Relaxed structures: Pt(111) on CdF2(110) (fluorite structure)

The metal film is strained to fit the substrate, and the learned potential PET-MAD placed it. DFT then relaxed the substrate's upper half and the film's two nearest planes, with the rest of the film rigid.

The strained film alone (48 Pt atoms), relaxed in r2SCAN+rVV10:
48
Lattice="0 5.3644 0 -15.1729 0 0 0 0 27.9653" pbc="T T F"
Pt -10.875 0.532 15.656
Pt -5.817 0.503 15.658
Pt -0.755 0.512 15.652
Pt -3.273 1.844 15.657
Pt -13.404 1.876 15.651
Pt -8.332 1.863 15.656
Pt -10.861 3.214 15.657
Pt -5.808 3.186 15.654
Pt -0.735 3.194 15.654
Pt -8.339 4.546 15.654
Pt -3.278 4.526 15.656
Pt -13.405 4.558 15.654
Pt -14.366 0.522 17.896
Pt -9.307 0.515 17.9
Pt -4.247 0.509 17.897
Pt -6.773 1.846 17.899
Pt -11.838 1.862 17.895
Pt -1.719 1.855 17.9
Pt -14.361 3.203 17.899
Pt -9.304 3.195 17.901
Pt -4.248 3.191 17.895
Pt -11.835 4.544 17.896
Pt -6.776 4.526 17.895
Pt -1.72 4.536 17.9
Pt -12.773 0.513 20.099
Pt -7.715 0.513 20.099
Pt -2.658 0.513 20.099
Pt -10.244 1.854 20.099
Pt -5.186 1.854 20.099
Pt -0.129 1.854 20.099
Pt -12.773 3.195 20.099
Pt -7.715 3.195 20.099
Pt -2.658 3.195 20.099
Pt -10.244 4.537 20.099
Pt -5.186 4.537 20.099
Pt -0.129 4.537 20.099
Pt -11.087 0.513 22.366
Pt -6.029 0.513 22.366
Pt -0.972 0.513 22.366
Pt -13.616 1.854 22.366
Pt -8.558 1.854 22.366
Pt -3.501 1.854 22.366
Pt -11.087 3.195 22.366
Pt -6.029 3.195 22.366
Pt -0.972 3.195 22.366
Pt -13.616 4.537 22.366
Pt -8.558 4.537 22.366
Pt -3.501 4.537 22.366

The substrate's slab alone (20 Cd and 40 F atoms), relaxed in r2SCAN+rVV10:
60
Lattice="0 5.3644 0 -15.1729 0 0 0 0 27.9653" pbc="T T F"
F -13.277 1.272 5.5
F -9.484 1.272 5.5
F -5.691 1.272 5.5
F -1.898 1.272 5.5
F -13.277 4.088 5.5
F -9.483 4.088 5.5
F -5.69 4.088 5.5
F -1.897 4.088 5.5
Cd -11.38 5.362 5.671
Cd -7.587 5.362 5.671
Cd -3.794 5.362 5.671
Cd -0.001 5.362 5.671
Cd -13.277 2.681 7.365
Cd -9.483 2.681 7.365
Cd -5.69 2.681 7.365
Cd -1.897 2.681 7.365
F -11.38 1.361 7.457
F -7.587 1.361 7.457
F -3.794 1.361 7.457
F -0.001 1.361 7.457
F -11.38 4 7.457
F -7.587 4 7.457
F -3.793 4 7.457
F 0 4 7.457
Cd -11.38 0 9.329
Cd -7.586 0 9.329
Cd -3.793 0 9.329
Cd 0 0 9.329
F -13.276 1.341 9.329
F -9.483 1.341 9.329
F -5.69 1.341 9.329
F -1.897 1.341 9.329
F -13.276 4.023 9.329
F -9.483 4.023 9.329
F -5.69 4.023 9.329
F -1.897 4.023 9.329
F -11.38 1.361 11.2
F -7.587 1.361 11.2
F -3.793 1.361 11.2
F 0 1.361 11.2
F -11.38 4.001 11.2
F -7.587 4.001 11.2
F -3.794 4.001 11.2
F -0.001 4.001 11.2
Cd -13.277 2.681 11.293
Cd -9.483 2.681 11.293
Cd -5.69 2.681 11.293
Cd -1.897 2.681 11.293
Cd -11.38 5.363 12.985
Cd -7.587 5.363 12.985
Cd -3.794 5.363 12.985
Cd -0.001 5.363 12.985
F -13.276 1.273 13.156
F -9.483 1.273 13.156
F -5.69 1.273 13.156
F -1.897 1.273 13.156
F -13.277 4.09 13.156
F -9.484 4.09 13.156
F -5.691 4.09 13.156
F -1.898 4.09 13.156

The strained film alone (48 Pt atoms), relaxed in r2SCAN+rVV10:
48
Lattice="0 5.3644 0 -15.1729 0 0 0 0 27.9653" pbc="T T F"
Pt -10.844 0.352 15.507
Pt -5.786 0.352 15.507
Pt -0.728 0.352 15.507
Pt -13.373 1.693 15.507
Pt -8.315 1.693 15.507
Pt -3.257 1.693 15.507
Pt -10.844 3.034 15.507
Pt -5.786 3.034 15.507
Pt -0.728 3.034 15.507
Pt -13.372 4.376 15.507
Pt -8.315 4.376 15.507
Pt -3.257 4.376 15.507
Pt -14.312 0.352 17.751
Pt -9.254 0.352 17.751
Pt -4.196 0.352 17.751
Pt -11.783 1.693 17.751
Pt -6.725 1.693 17.751
Pt -1.668 1.693 17.751
Pt -14.312 3.034 17.751
Pt -9.254 3.034 17.751
Pt -4.196 3.034 17.751
Pt -11.783 4.375 17.751
Pt -6.725 4.375 17.751
Pt -1.668 4.375 17.751
Pt -12.686 0.353 19.958
Pt -7.628 0.353 19.958
Pt -2.57 0.353 19.958
Pt -10.157 1.694 19.958
Pt -5.099 1.694 19.958
Pt -0.042 1.694 19.958
Pt -12.686 3.035 19.958
Pt -7.628 3.035 19.958
Pt -2.57 3.035 19.958
Pt -10.157 4.377 19.958
Pt -5.099 4.377 19.958
Pt -0.042 4.377 19.958
Pt -11 0.353 22.224
Pt -5.942 0.353 22.224
Pt -0.884 0.353 22.224
Pt -13.529 1.694 22.224
Pt -8.471 1.694 22.224
Pt -3.413 1.694 22.224
Pt -11 3.035 22.224
Pt -5.942 3.035 22.224
Pt -0.884 3.035 22.224
Pt -13.529 4.377 22.224
Pt -8.471 4.377 22.224
Pt -3.413 4.377 22.224
